Relaxed structures from a DFT study of anatase TiO2 with 1 Sn for Ti in 16 formula units; stress-free

They can include metastable forms, forms that only their symmetry keeps from distorting, and reference structures, such as a clean host or a free molecule. Many lattices were held, and may come from another functional. Learned potentials proposed many of the starting structures, and made any amorphous part.

A crystal, started in the anatase structure (SnTi15O32), relaxed in PBEsol with the lattice free:
{"group": "P-4m2", "cell": {"a": 7.559, "c": 9.65}, "sites": [["O", "2e", 0, 0, 0.2855], ["O", "2f", 0.5, 0.5, 0.293], ["O", "2g", 0, 0.5, 0.288], ["O", "2g", 0, 0.5, 0.706], ["O", "4j", 0, 0.2503, 0.0407], ["O", "4j", 0, 0.259, 0.45], ["O", "4k", 0.2499, 0.5, 0.9577], ["O", "4k", 0.251, 0.5, 0.545], ["O", "8l", 0.2515, 0.252, 0.2049], ["Sn", "1d", 0, 0, 0.5], ["Ti", "1c", 0.5, 0.5, 0.5], ["Ti", "2g", 0, 0.5, 0.5015], ["Ti", "4h", 0.2517, 0.2517, 0], ["Ti", "4j", 0, 0.2541, 0.2428], ["Ti", "4k", 0.251, 0.5, 0.7499]]}

A crystal, started in the anatase structure (SnTi15O32), relaxed in r2SCAN+rVV10 with the lattice free:
{"group": "P-4m2", "cell": {"a": 7.569, "c": 9.612}, "sites": [["O", "2e", 0, 0, 0.2852], ["O", "2f", 0.5, 0.5, 0.2925], ["O", "2g", 0, 0.5, 0.2878], ["O", "2g", 0, 0.5, 0.7066], ["O", "4j", 0, 0.2505, 0.0403], ["O", "4j", 0, 0.2582, 0.4514], ["O", "4k", 0.25, 0.5, 0.9582], ["O", "4k", 0.2509, 0.5, 0.5441], ["O", "8l", 0.2513, 0.2518, 0.2057], ["Sn", "1d", 0, 0, 0.5], ["Ti", "1c", 0.5, 0.5, 0.5], ["Ti", "2g", 0, 0.5, 0.501], ["Ti", "4h", 0.2517, 0.2517, 0], ["Ti", "4j", 0, 0.2537, 0.2434], ["Ti", "4k", 0.2508, 0.5, 0.7498]]}

A crystal, started in the anatase structure (SnTi15O32), relaxed in LDA with the lattice free:
{"group": "P-4m2", "cell": {"a": 7.502, "c": 9.562}, "sites": [["O", "2e", 0, 0, 0.2847], ["O", "2f", 0.5, 0.5, 0.2928], ["O", "2g", 0, 0.5, 0.2881], ["O", "2g", 0, 0.5, 0.7065], ["O", "4j", 0, 0.2503, 0.0401], ["O", "4j", 0, 0.2587, 0.4502], ["O", "4k", 0.2498, 0.5, 0.958], ["O", "4k", 0.2509, 0.5, 0.5445], ["O", "8l", 0.2514, 0.2522, 0.2053], ["Sn", "1d", 0, 0, 0.5], ["Ti", "1c", 0.5, 0.5, 0.5], ["Ti", "2g", 0, 0.5, 0.5013], ["Ti", "4h", 0.2517, 0.2517, 0], ["Ti", "4j", 0, 0.2539, 0.2427], ["Ti", "4k", 0.2509, 0.5, 0.7499]]}
